Relaxed surfaces of Ir3AsSe7 (R3)

Miller indices refer to the conventional cell with roughly a = 8.5 Å, c = 10.2 Å. A slab's termination, or an adsorbate's site, needn't be the most stable one. Unless it was free, the lattice is the bulk crystal's, which may come from another functional.

A (10-11) slab (2 As, 6 Ir and 14 Se atoms), relaxed in r2SCAN+rVV10 with the first 11 atoms held:
22
Lattice="5.9716 0 0 -0.0435 5.9714 0 0 0 24.6805" pbc="T T F"
Se 3.626 0.639 10.148
Se 5.194 3.612 10.135
Ir 5.868 5.911 10.812
Se 0.613 2.219 11.549
Se 2.168 5.21 11.53
Se 3.574 2.194 13.139
Se 5.153 5.191 13.131
Ir 5.868 2.866 13.835
Ir 2.824 5.889 13.835
Se 2.171 3.599 14.529
As 0.625 0.63 14.552
Se 3.75 2.024 7.121
Se 5.158 5.166 7.143
Se 2.04 3.746 7.582
Ir 5.827 2.888 7.937
Ir 2.911 5.887 7.971
As 0.657 0.634 8.545
Se 3.581 0.549 16.166
Se 5.176 3.526 16.178
Ir 5.893 5.859 16.676
Se 2.135 5.105 17.483
Se 0.524 2.071 17.551

A (10-11) slab (4 As, 12 Ir and 28 Se atoms), relaxed in r2SCAN+rVV10 with the first 14 atoms held:
44
Lattice="5.9716 0 0 -0.087 11.9428 0 0 0 26.2813" pbc="T T F"
Se 3.583 0.595 11.749
Se 5.151 3.568 11.735
Se 3.539 6.567 11.749
Se 5.107 9.54 11.735
Ir 5.825 5.867 12.413
Ir 5.781 11.839 12.413
Se 2.124 5.166 13.131
Se 2.081 11.138 13.131
Se 0.569 2.176 13.15
Se 0.526 8.147 13.15
Se 3.531 2.15 14.74
Se 5.11 5.147 14.732
Se 3.487 8.122 14.74
Se 5.066 11.118 14.732
Se 0.91 9.016 7.198
Se 2.041 11.086 7.191
Se 3.632 2.113 8.745
Se 5.174 5.155 8.73
Se 5.058 11.183 8.726
Se 3.632 8.117 8.827
Ir -0.058 8.915 9.463
Ir 2.76 11.786 9.489
Ir 5.819 2.898 9.561
Ir 2.924 5.899 9.576
Se 2.158 3.618 9.983
As 0.579 0.598 10.141
As 0.613 6.611 10.122
Se 2.184 9.566 10.242
Ir 5.812 2.826 15.446
Ir 2.788 5.849 15.436
Ir 5.81 8.782 15.474
Ir 2.729 11.832 15.478
As 0.571 0.596 16.093
As 0.573 6.559 16.117
Se 2.145 3.559 16.156
Se 2.13 9.52 16.192
Se 3.597 6.478 17.7
Se 3.423 0.424 17.839
Se 5.169 3.387 17.774
Se 5.444 9.463 17.835
Ir 5.574 11.781 18.141
Ir 5.814 5.608 18.19
Se 0.58 1.823 19.112
Se 1.932 5.655 19.265

A (3-2-12) slab (5 As, 15 Ir and 35 Se atoms), relaxed in r2SCAN+rVV10 with the first 20 atoms held:
55
Lattice="8.4143 0 0 0.0617 10.3679 0 0 0 26.5823" pbc="T T F"
Ir 4.184 1.763 11.425
As 1.011 6.513 12.041
Se 3.07 3.874 12.1
Se 4.207 7.339 12.595
Se 6.275 2.261 12.678
Se 6.285 4.685 12.654
Ir 2.085 8.637 12.66
Ir 6.292 8.68 12.69
Se 8.406 9.981 12.756
Se 1.079 3.092 13.24
Se 3.169 0.427 13.321
Ir 8.391 5.228 13.865
Se 7.277 7.339 14.541
As 5.218 9.977 14.482
Se 8.352 0.435 15.036
Ir 6.23 1.733 15.101
Ir 2.023 1.776 15.131
Se 2.068 5.726 15.118
Se 2.077 8.149 15.095
Se 4.137 3.078 15.197
Se 4.342 0.852 7.235
As 0.298 0.16 7.384
Se 6.487 8.087 7.618
Ir 2.155 1.751 7.887
Se 0.017 2.996 7.88
Se 6.967 5.806 7.93
Ir 6.454 1.539 8.026
Se 1.016 6.587 8.32
Se 3.266 3.922 8.356
Ir 8.396 8.76 9.081
As 5.227 3.066 9.555
Se 7.329 0.425 9.922
Se 2.158 1.214 10.172
Se 0.056 3.864 10.185
Ir 2.056 5.228 10.204
Ir 6.39 5.169 10.217
Se 2.133 9.146 10.214
Se 4.236 6.515 10.261
Se 5.312 9.991 10.824
Se 7.438 7.336 10.928
Se 5.239 6.598 15.499
Se 7.324 3.942 15.74
Ir 4.236 8.669 16.285
As 0.962 3.137 16.824
Se 3.037 0.414 16.989
Se 4.117 3.898 17.445
Ir 2.077 5.181 17.44
Ir 6.032 5.31 17.363
Se 6.173 1.256 17.552
Se 6.233 9.214 17.673
Se 3.85 6.893 18.197
Se 8.348 6.107 18.298
Ir 8.267 1.982 18.525
Se 1.407 0.259 18.761
Se 7.212 4.098 19.217

A (02-21) slab (3 As, 9 Ir and 21 Se atoms), relaxed in r2SCAN+rVV10 with the first 14 atoms held:
33
Lattice="8.4143 0 0 -4.1454 7.3223 0 0 0 24.683" pbc="T T F"
Se 6.275 0.096 10.616
Se 3.07 1.809 10.609
Se -0.976 5.475 10.611
Se 1.079 0.692 11.423
Se 6.285 2.388 11.402
As 1.011 4.316 11.433
Se 4.207 4.91 12.231
Ir -0.023 2.497 12.725
Ir 2.085 6.112 12.725
Ir -2.122 6.143 12.767
Se 4.137 0.026 13.263
Se 7.376 0.605 14.067
Se 2.068 2.549 14.072
Se -1.137 4.262 14.065
Se -1.249 4.774 7.281
Se -1.737 7.097 7.561
Se 1.125 5.505 7.993
As 4.707 2.208 8.206
Se 0.075 2.375 8.718
Ir 4.216 0.071 9.25
Ir 6.356 3.607 9.28
Ir 2.018 3.687 9.346
Se 4.214 4.92 9.749
Se 5.267 3.232 14.82
Se 2.099 4.886 14.913
As -3.186 6.777 14.86
Se 4.131 0.053 15.659
Ir 2.07 1.238 16.073
Ir 6.088 1.351 16.074
Ir 4.173 4.997 16.112
Se -0.06 1.73 17.205
Se 3.798 2.71 17.364
Se 3.114 6.834 17.479

A (11-20) slab (3 As, 9 Ir and 21 Se atoms), relaxed in r2SCAN+rVV10 with the first 11 atoms held:
33
Lattice="5.9716 0 0 -0.087 8.4138 0 0 0 26.0393" pbc="T T F"
Se 0.656 4.214 11.398
Se 3.67 2.106 11.532
Ir -0.016 2.085 12.496
Se 3.618 5.324 12.536
Ir -0.06 6.292 12.549
Se 2.215 7.3 12.518
Se 2.255 2.101 13.5
Se 5.194 8.398 13.651
Se 5.24 3.223 14.641
Ir 2.91 4.214 14.641
As 0.669 5.225 14.641
Se 0.581 0.03 7.197
Se 3.683 6.459 7.292
Se 2.163 3.073 8.196
Se 3.607 1.165 8.289
Ir 0.025 2.038 8.415
Ir 5.875 6.398 8.395
Se 2.238 6.31 9.203
Se 5.206 4.209 9.4
As 0.733 1.014 10.435
Se 5.194 7.433 10.423
Ir 2.869 8.403 10.399
Se 0.663 0.018 15.658
Se 3.634 6.244 15.815
Ir -0.064 6.257 16.738
Se 3.689 1.157 16.787
Ir -0.007 2.13 16.827
Se 2.25 3.144 16.77
Se 2.153 6.281 17.78
Se 5.325 4.181 17.996
Ir 2.895 8.331 18.62
As 0.805 0.942 18.841
Se 5.209 7.408 18.933

A (11-20) slab (4 As, 12 Ir and 28 Se atoms), relaxed in RPBE with the first 14 atoms held:
44
Lattice="6.0855 0 0 -0.1978 17.1412 0 0 0 22.9615" pbc="T T F"
Se 2.234 6.449 10.308
Se 2.135 15.019 10.308
Se 5.356 4.268 10.455
Se 5.257 12.839 10.455
Ir 3.008 0.009 11.481
As 0.727 1.041 11.481
Se 5.285 7.565 11.481
Ir 2.909 8.579 11.481
As 0.628 9.612 11.481
Se 5.186 16.136 11.481
Se 0.643 4.292 12.508
Se 0.544 12.863 12.508
Se 3.747 2.124 12.639
Se 3.648 10.695 12.639
Se 5.308 3.292 7.107
As 0.751 5.282 7.193
Ir 3 4.316 7.446
Se 0.393 8.598 8.107
Se 0.404 17.098 8.143
Se 3.759 6.385 8.279
Se 3.673 15.282 8.362
Se 2.132 11.602 9
Se 3.693 1.039 9.311
Ir 6.003 2.047 9.303
Se 2.215 3.091 9.284
Ir -0.048 6.416 9.293
Se 3.631 9.738 9.336
Ir -0.042 10.631 9.404
Ir 5.854 15.081 9.445
Ir 5.895 10.681 13.445
Ir -0.016 2.101 13.608
Se 2.293 7.484 13.645
Ir 5.813 15.071 13.553
Se 2.133 15.983 13.618
Se 3.79 5.491 13.693
Ir 0.023 6.476 13.721
Se 3.634 14.113 13.963
Se 2.242 2.161 14.643
Se 5.326 17.106 14.806
Se 5.507 8.597 14.935
Se 1.233 10.148 15.352
Ir 3.029 4.207 15.515
Se 5.374 3.289 15.848
As 0.834 5.258 15.772

A (11-20) slab (4 As, 12 Ir and 28 Se atoms), relaxed in RPBE with the first 25 atoms held:
44
Lattice="6.0855 0 0 -0.1978 17.1412 0 0 0 22.9615" pbc="T T F"
Se 5.308 3.292 5.857
As 0.751 5.282 5.943
Ir 3 4.316 6.196
Se 0.393 8.598 6.857
Se 0.404 17.098 6.893
Se 3.759 6.385 7.029
Se 3.673 15.282 7.112
Se 2.132 11.602 7.75
Se 2.215 3.091 8.034
Ir -0.048 6.416 8.043
Se 3.693 1.039 8.061
Ir 6.003 2.047 8.053
Se 3.631 9.738 8.086
Ir -0.042 10.631 8.154
Ir 5.854 15.081 8.195
Se 2.234 6.449 9.058
Se 2.135 15.019 9.058
Se 5.356 4.268 9.205
Se 5.257 12.839 9.205
Ir 3.008 0.009 10.231
As 0.727 1.041 10.231
Se 5.285 7.565 10.231
Ir 2.909 8.579 10.231
As 0.628 9.612 10.231
Se 5.186 16.136 10.231
Se 0.604 4.32 11.273
Se 0.513 12.835 11.348
Se 3.773 2.057 11.421
Se 3.638 10.624 11.465
Ir 5.89 10.648 12.231
Ir 5.794 15.068 12.324
Ir -0.002 2.094 12.372
Se 3.775 5.484 12.444
Se 2.281 7.477 12.403
Se 2.12 15.973 12.367
Ir 0.007 6.474 12.482
Se 3.619 14.11 12.729
Se 2.247 2.16 13.409
Se 5.334 17.103 13.569
Se 5.496 8.569 13.716
Se 1.207 10.133 14.158
Ir 3.031 4.206 14.273
As 0.832 5.256 14.535
Se 5.376 3.284 14.609

A (11-20) slab with H added as an adsorbate (4 As, 1 H, 12 Ir and 28 Se atoms), relaxed in RPBE with the first 25 atoms held:
45
Lattice="6.0855 0 0 -0.1978 17.1412 0 0 0 22.9615" pbc="T T F"
Se 5.308 3.292 5.857
As 0.751 5.282 5.943
Ir 3 4.316 6.196
Se 0.393 8.598 6.857
Se 0.404 17.098 6.893
Se 3.759 6.385 7.029
Se 3.673 15.282 7.112
Se 2.132 11.602 7.75
Se 2.215 3.091 8.034
Ir -0.048 6.416 8.043
Se 3.693 1.039 8.061
Ir 6.003 2.047 8.053
Se 3.631 9.738 8.086
Ir -0.042 10.631 8.154
Ir 5.854 15.081 8.195
Se 2.234 6.449 9.058
Se 2.135 15.019 9.058
Se 5.356 4.268 9.205
Se 5.257 12.839 9.205
Ir 3.008 0.009 10.231
As 0.727 1.041 10.231
Se 5.285 7.565 10.231
Ir 2.909 8.579 10.231
As 0.628 9.612 10.231
Se 5.186 16.136 10.231
Se 0.593 4.313 11.277
Se 3.782 2.048 11.43
Se 0.525 12.822 11.353
Se 3.634 10.612 11.49
Ir 5.891 10.639 12.23
Ir -0.009 2.089 12.362
Se 3.773 5.477 12.448
Se 2.279 7.468 12.399
Se 2.17 15.933 12.364
Ir 0.002 6.474 12.485
Ir 5.86 14.973 12.456
Se 3.657 14.114 12.843
Se 2.254 2.153 13.414
Se 5.507 8.566 13.725
Se 5.613 17.113 13.673
H 0.158 14.374 13.88
Se 1.239 10.118 14.133
Ir 3.031 4.205 14.282
As 0.828 5.242 14.53
Se 5.373 3.274 14.608

A (11-20) slab with H added as an adsorbate (4 As, 1 H, 12 Ir and 28 Se atoms), relaxed in RPBE with the first 25 atoms held:
45
Lattice="6.0855 0 0 -0.1978 17.1412 0 0 0 22.9615" pbc="T T F"
Se 5.374 3.289 5.864
As 0.834 5.258 5.939
Ir 3.029 4.207 6.197
Se 1.233 10.148 6.36
Se 5.507 8.597 6.776
Se 5.326 17.106 6.906
Se 2.242 2.161 7.068
Se 3.634 14.113 7.749
Se 3.79 5.491 8.018
Ir 0.023 6.476 7.991
Ir -0.016 2.101 8.104
Se 2.293 7.484 8.066
Se 2.133 15.983 8.094
Ir 5.813 15.071 8.158
Ir 5.895 10.681 8.267
Se 3.747 2.124 9.072
Se 3.648 10.695 9.072
Se 0.643 4.292 9.204
Se 0.544 12.863 9.204
Ir 3.008 0.009 10.231
As 0.727 1.041 10.231
Se 5.285 7.565 10.231
Ir 2.909 8.579 10.231
As 0.628 9.612 10.231
Se 5.186 16.136 10.231
Se 5.413 4.252 11.29
Se 5.388 12.821 11.415
Se 2.223 6.519 11.468
Se 2.285 15.104 11.599
Se 3.723 1.109 12.314
Ir 6.001 2.039 12.43
Se 3.696 9.724 12.375
Ir 0.032 10.588 12.357
Ir -0.023 14.987 12.398
Se 2.193 3.111 12.453
Ir -0.054 6.419 12.457
Se 2.21 11.557 12.802
Se 3.769 6.393 13.474
Se 4.011 15.642 13.579
Se 0.465 8.574 13.656
H 0.522 14.289 13.723
Se 0.127 17.136 13.773
Ir 2.983 4.321 14.286
Se 5.299 3.288 14.644
As 0.739 5.296 14.572

A (11-20) slab with H added as an adsorbate (4 As, 1 H, 12 Ir and 28 Se atoms), relaxed in RPBE with the first 25 atoms held:
45
Lattice="6.0855 0 0 -0.1978 17.1412 0 0 0 22.9615" pbc="T T F"
Se 5.374 3.289 5.864
As 0.834 5.258 5.939
Ir 3.029 4.207 6.197
Se 1.233 10.148 6.36
Se 5.507 8.597 6.776
Se 5.326 17.106 6.906
Se 2.242 2.161 7.068
Se 3.634 14.113 7.749
Se 3.79 5.491 8.018
Ir 0.023 6.476 7.991
Ir -0.016 2.101 8.104
Se 2.293 7.484 8.066
Se 2.133 15.983 8.094
Ir 5.813 15.071 8.158
Ir 5.895 10.681 8.267
Se 3.747 2.124 9.072
Se 3.648 10.695 9.072
Se 0.643 4.292 9.204
Se 0.544 12.863 9.204
Ir 3.008 0.009 10.231
As 0.727 1.041 10.231
Se 5.285 7.565 10.231
Ir 2.909 8.579 10.231
As 0.628 9.612 10.231
Se 5.186 16.136 10.231
Se 5.408 4.271 11.288
Se 5.235 12.866 11.352
Se 2.27 6.485 11.462
Se 2.119 15.102 11.492
Ir -0.038 10.644 12.324
Ir -0.154 15.049 12.252
Se 3.711 1.059 12.4
Ir 6.029 2.054 12.408
Se 2.242 3.042 12.43
Se 3.611 9.791 12.356
Ir -0.025 6.467 12.453
Se 2.124 11.659 12.678
Se 3.743 6.455 13.453
Se 0.482 8.633 13.573
Se 0.609 0.007 13.654
Ir 2.977 4.202 14.34
Se 4.807 15.529 14.319
As 0.767 5.152 14.39
Se 5.281 3.262 14.643
H 2.475 2.958 15.216

A (11-20) slab with CO added as an adsorbate (4 As, 1 C, 12 Ir, 1 O and 28 Se atoms), relaxed in RPBE with the first 25 atoms held:
46
Lattice="6.0855 0 0 -0.1978 17.1412 0 0 0 22.9615" pbc="T T F"
Se 5.374 3.289 5.864
As 0.834 5.258 5.939
Ir 3.029 4.207 6.197
Se 1.233 10.148 6.36
Se 5.507 8.597 6.776
Se 5.326 17.106 6.906
Se 2.242 2.161 7.068
Se 3.634 14.113 7.749
Se 3.79 5.491 8.018
Ir 0.023 6.476 7.991
Ir -0.016 2.101 8.104
Se 2.293 7.484 8.066
Se 2.133 15.983 8.094
Ir 5.813 15.071 8.158
Ir 5.895 10.681 8.267
Se 3.747 2.124 9.072
Se 3.648 10.695 9.072
Se 0.643 4.292 9.204
Se 0.544 12.863 9.204
Ir 3.008 0.009 10.231
As 0.727 1.041 10.231
Se 5.285 7.565 10.231
Ir 2.909 8.579 10.231
As 0.628 9.612 10.231
Se 5.186 16.136 10.231
Se 5.394 4.257 11.275
Se 5.245 12.854 11.354
Se 2.219 6.49 11.481
Se 2.12 15.11 11.499
Ir -0.157 15.043 12.25
Ir -0.035 10.632 12.331
Se 3.735 1.095 12.402
Ir 6.013 2.07 12.401
Ir 6 6.416 12.44
Se 3.636 9.767 12.364
Se 2.273 3.058 12.518
Se 2.133 11.616 12.735
Se 3.735 6.553 13.48
Se 0.602 0.004 13.649
Se 0.391 8.604 13.62
Se 4.836 15.507 14.34
Ir 3.009 4.391 14.486
Se 5.364 3.223 14.596
As 0.638 5.318 14.597
C 3.315 5.137 16.168
O 3.43 5.517 17.258

A (11-20) slab with CO added as an adsorbate (4 As, 1 C, 12 Ir, 1 O and 28 Se atoms), relaxed in RPBE with the first 25 atoms held:
46
Lattice="6.0855 0 0 -0.1978 17.1412 0 0 0 22.9615" pbc="T T F"
Se 5.374 3.289 5.864
As 0.834 5.258 5.939
Ir 3.029 4.207 6.197
Se 1.233 10.148 6.36
Se 5.507 8.597 6.776
Se 5.326 17.106 6.906
Se 2.242 2.161 7.068
Se 3.634 14.113 7.749
Se 3.79 5.491 8.018
Ir 0.023 6.476 7.991
Ir -0.016 2.101 8.104
Se 2.293 7.484 8.066
Se 2.133 15.983 8.094
Ir 5.813 15.071 8.158
Ir 5.895 10.681 8.267
Se 3.747 2.124 9.072
Se 3.648 10.695 9.072
Se 0.643 4.292 9.204
Se 0.544 12.863 9.204
Ir 3.008 0.009 10.231
As 0.727 1.041 10.231
Se 5.285 7.565 10.231
Ir 2.909 8.579 10.231
As 0.628 9.612 10.231
Se 5.186 16.136 10.231
Se 5.42 4.27 11.286
Se 5.242 12.859 11.358
Se 2.253 6.472 11.45
Se 2.117 15.11 11.504
Ir -0.029 10.632 12.331
Ir -0.162 15.048 12.254
Se 3.711 1.116 12.39
Ir 6.026 2.078 12.415
Ir -0.006 6.44 12.441
Se 3.628 9.769 12.361
Se 2.22 3.079 12.469
Se 2.136 11.629 12.705
Se 3.752 6.341 13.438
Se 0.48 8.612 13.586
Se 0.592 0.005 13.656
Se 4.83 15.505 14.343
Ir 2.989 4.216 14.466
Se 5.407 3.289 14.635
As 0.73 5.334 14.56
C 2.518 2.956 15.777
O 2.302 2.232 16.658

A (11-20) slab (4 As, 12 Ir and 28 Se atoms), relaxed in RPBE with the first 25 atoms held:
44
Lattice="6.0855 0 0 -0.1978 17.1412 0 0 0 22.9615" pbc="T T F"
Se 5.374 3.289 5.864
As 0.834 5.258 5.939
Ir 3.029 4.207 6.197
Se 1.233 10.148 6.36
Se 5.507 8.597 6.776
Se 5.326 17.106 6.906
Se 2.242 2.161 7.068
Se 3.634 14.113 7.749
Se 3.79 5.491 8.018
Ir 0.023 6.476 7.991
Ir -0.016 2.101 8.104
Se 2.293 7.484 8.066
Se 2.133 15.983 8.094
Ir 5.813 15.071 8.158
Ir 5.895 10.681 8.267
Se 3.747 2.124 9.072
Se 3.648 10.695 9.072
Se 0.643 4.292 9.204
Se 0.544 12.863 9.204
Ir 3.008 0.009 10.231
As 0.727 1.041 10.231
Se 5.285 7.565 10.231
Ir 2.909 8.579 10.231
As 0.628 9.612 10.231
Se 5.186 16.136 10.231
Se 5.421 4.249 11.286
Se 5.253 12.852 11.362
Se 2.23 6.516 11.465
Se 2.121 15.109 11.497
Ir -0.025 10.623 12.339
Ir -0.154 15.046 12.253
Se 3.731 1.089 12.397
Ir 6.032 2.065 12.416
Se 2.262 3.092 12.419
Ir -0.047 6.421 12.447
Se 3.647 9.752 12.369
Se 2.15 11.605 12.734
Se 3.774 6.376 13.465
Se 0.434 8.602 13.622
Se 0.604 0.005 13.659
Ir 3.007 4.305 14.287
Se 4.824 15.51 14.335
Se 5.334 3.278 14.629
As 0.765 5.285 14.552
